Relaxed surfaces of Y2Mn4C5 (C2/m)

Miller indices refer to the conventional cell with roughly a = 11.0 Å, b = 3.4 Å, c = 7.4 Å, beta = 107.3°. A slab's termination, or an adsorbate's site, needn't be the most stable one. Unless it was free, the lattice is the bulk crystal's, which may come from another functional.

A (100) slab (15 C, 12 Mn and 6 Y atoms, net moment 16.2 μB), relaxed in r2SCAN with the first 11 atoms held:
33
Lattice="3.3307 0 0 0 7.5546 0 0 0 29.0425" pbc="T T F"
Y 1.665 5.999 12.751
C 0 0.439 12.956
Mn 1.665 1.527 13.048
C 1.665 3.486 13.172
Mn 0 3.814 14.2
C 0 5.63 14.535
Mn 0 7.485 14.829
C 1.665 0.223 15.89
Mn 1.665 2.185 16.127
C 0 3.222 16.052
Y 1.665 5.269 16.292
Y 0 4.135 7.723
C 1.665 6.041 7.839
Mn 0 7.119 8.23
C 0 1.52 8.278
Mn 1.665 1.877 9.083
C 1.665 3.725 9.398
Mn 1.665 5.568 9.764
C 0 5.936 10.744
Mn 0 0.342 11.028
C 1.665 1.372 10.964
Y 0 3.39 11.188
Y 0 0.319 17.841
C 1.665 2.304 18.028
Mn 0 3.37 18.122
C 0 5.33 18.328
Mn 1.665 5.778 19.293
C 1.665 0.034 19.659
Mn 1.665 1.885 19.871
C 0 2.244 20.608
Mn 0 4.187 20.899
C 1.665 5.285 21.192
Y 0 7.227 21.342

A (20-3) slab (25 C, 20 Mn and 10 Y atoms, net moment 25.8 μB), relaxed in r2SCAN with the first 15 atoms held:
55
Lattice="3.3307 0 0 1.6653 15.4315 0 0 0 26.7356" pbc="T T F"
Mn 3.331 6.377 11.514
Mn 3.331 2.405 11.594
Mn 1.665 14.868 12.644
Mn 1.665 11.046 12.738
C 1.665 12.969 13.001
Y 1.665 4.49 13.227
C 3.331 10.031 13.166
C 3.331 6.279 13.358
Y 1.665 8.096 13.493
C 3.331 2.535 13.553
C 3.331 15.077 13.663
Mn 1.665 1.558 14.011
Mn 3.331 13.018 14.091
Mn 3.331 10.05 15.141
Mn 3.331 6.227 15.235
Mn 3.331 9.124 7.735
C 3.331 7.267 8.17
Y 1.665 14.179 8.236
C 1.665 0.424 8.346
C 1.665 4.208 8.278
Mn 3.331 5.295 8.311
Y 3.331 2.268 8.473
C 3.331 12.133 8.572
C 1.665 9.396 8.674
Mn 1.665 7.341 9.108
Mn 1.665 11.28 9.052
Mn 1.665 0.422 10.218
Mn 1.665 4.158 10.209
C 1.665 2.304 10.472
C 1.665 14.856 10.636
Y 3.331 9.346 10.76
C 1.665 11.137 10.874
Y 3.331 12.943 11.021
C 3.331 4.458 11.128
C 1.665 7.401 11.053
C 3.331 8.152 15.482
C 1.665 5.168 15.685
Y 1.665 15.07 15.69
C 1.665 1.416 15.85
Y 3.331 3.254 15.959
C 3.331 13.134 16.09
C 1.665 10.276 16.206
Mn 1.665 8.273 16.545
Mn 1.665 12.175 16.558
Mn 1.665 1.328 17.696
Mn 1.665 5.148 17.694
C 1.665 3.208 17.996
C 3.331 0.403 18.137
Y 3.331 10.282 18.267
C 1.665 12.13 18.406
Mn 3.331 7.264 18.542
C 1.665 8.362 18.541
Y 3.331 13.857 18.503
C 3.331 5.334 18.612
Mn 3.331 3.39 18.975
